Relaxed structures from a DFT study of these cases:
- an inhibitor layer of p-toluidine (bound by toluidine → C7H8N* + ½ H2) on bare Mo(110)
- a full inhibitor layer of p-toluidine (bound by toluidine → C7H8N* + ½ H2) on bare Mo(110)

They can include metastable forms and reference structures, such as a clean host or a free molecule. Learned potentials proposed many of the starting structures, and made any amorphous part.

A slab (C14H16Mo88N2), relaxed in r2SCAN+rVV10 with the first 44 atoms held:
120
Lattice="12.9631 0 0 -6.1003 11.8623 0 0 0 27.5" pbc="T T F"
Mo 6.482 0 6
Mo 9.15 0.539 6
Mo 11.819 1.078 6
Mo 1.525 1.618 6
Mo 4.194 2.157 6
Mo 6.863 2.696 6
Mo 9.532 3.235 6
Mo -0.762 3.774 6
Mo 1.906 4.314 6
Mo 4.575 4.853 6
Mo 7.244 5.392 6
Mo -3.05 5.931 6
Mo -0.381 6.47 6
Mo 2.288 7.01 6
Mo 4.957 7.549 6
Mo 7.625 8.088 6
Mo -2.669 8.627 6
Mo 0 9.166 6
Mo 2.669 9.706 6
Mo 5.338 10.245 6
Mo -4.957 10.784 6
Mo -2.288 11.323 6
Mo 0 0 8.223
Mo 2.669 0.539 8.223
Mo 5.338 1.078 8.223
Mo 8.007 1.618 8.223
Mo 10.676 2.157 8.223
Mo 0.381 2.696 8.223
Mo 3.05 3.235 8.223
Mo 5.719 3.774 8.223
Mo 8.388 4.314 8.223
Mo -1.906 4.853 8.223
Mo 0.763 5.392 8.223
Mo 3.431 5.931 8.223
Mo 6.1 6.47 8.223
Mo 8.769 7.01 8.223
Mo -1.525 7.549 8.223
Mo 1.144 8.088 8.223
Mo 3.813 8.627 8.223
Mo 6.482 9.166 8.223
Mo -3.813 9.706 8.223
Mo -1.144 10.245 8.223
Mo 1.525 10.784 8.223
Mo 4.194 11.323 8.223
Mo -0.767 3.773 10.433
Mo 2.291 7.005 10.449
Mo 7.608 8.087 10.444
Mo -2.288 11.312 10.431
Mo 0.381 11.86 10.446
Mo 9.134 0.522 10.462
Mo 11.81 1.094 10.464
Mo 1.531 1.627 10.459
Mo 4.184 2.149 10.453
Mo 6.873 2.694 10.46
Mo 9.553 3.228 10.468
Mo 1.888 4.31 10.473
Mo 4.568 4.839 10.454
Mo 7.245 5.404 10.454
Mo -3.048 5.941 10.466
Mo -0.387 6.458 10.472
Mo 4.961 7.536 10.456
Mo -2.689 8.62 10.472
Mo -0.009 9.164 10.453
Mo 2.666 9.701 10.457
Mo 5.335 10.244 10.468
Mo -4.94 10.779 10.458
Mo 5.33 1.022 12.573
Mo 7.96 1.581 12.625
Mo 10.657 2.136 12.565
Mo 5.729 3.699 12.604
Mo 0.781 5.409 12.589
Mo 3.433 5.944 12.591
Mo 6.077 6.466 12.595
Mo 1.16 8.082 12.596
Mo 3.761 8.578 12.606
Mo 6.416 9.155 12.6
Mo -3.829 9.724 12.584
Mo -1.136 10.259 12.568
Mo 1.528 10.763 12.622
Mo 4.159 11.262 12.628
Mo 2.689 0.543 12.673
Mo 0.383 2.704 12.673
Mo 3.106 3.272 12.693
Mo 8.382 4.292 12.669
Mo -1.891 4.872 12.678
Mo 8.751 7.039 12.675
Mo -1.489 7.608 12.683
Mo 6.829 11.851 12.661
C 7.452 3.354 14.512
C 5.95 10.841 14.492
C 8.015 5.804 14.724
C -4.603 11.559 14.7
C 0.082 0.012 14.797
C -0.317 1.403 14.752
C 2.034 2.094 14.799
H 6.415 3.589 14.83
C 9.833 4.101 14.762
C 8.421 4.413 14.808
C -2.587 6.492 14.793
H 6.238 9.819 14.818
C 2.488 0.734 14.886
H 7.735 2.35 14.881
C 0.647 2.466 14.891
C -2.128 5.13 14.892
C 8.989 6.857 14.889
N -1.616 7.515 14.94
H 4.929 11.065 14.859
N 2.998 3.126 14.951
H 6.987 6.027 15.024
H -4.318 10.542 14.993
H 11.621 1.603 15.059
H 10.099 3.092 15.072
H 3.416 0.51 15.399
H 3.867 2.822 15.37
H 0.384 3.361 15.445
H 2.645 3.976 15.373
H -0.743 7.216 15.356
H 8.713 7.767 15.411
H -1.962 8.373 15.35
H -1.224 4.929 15.457
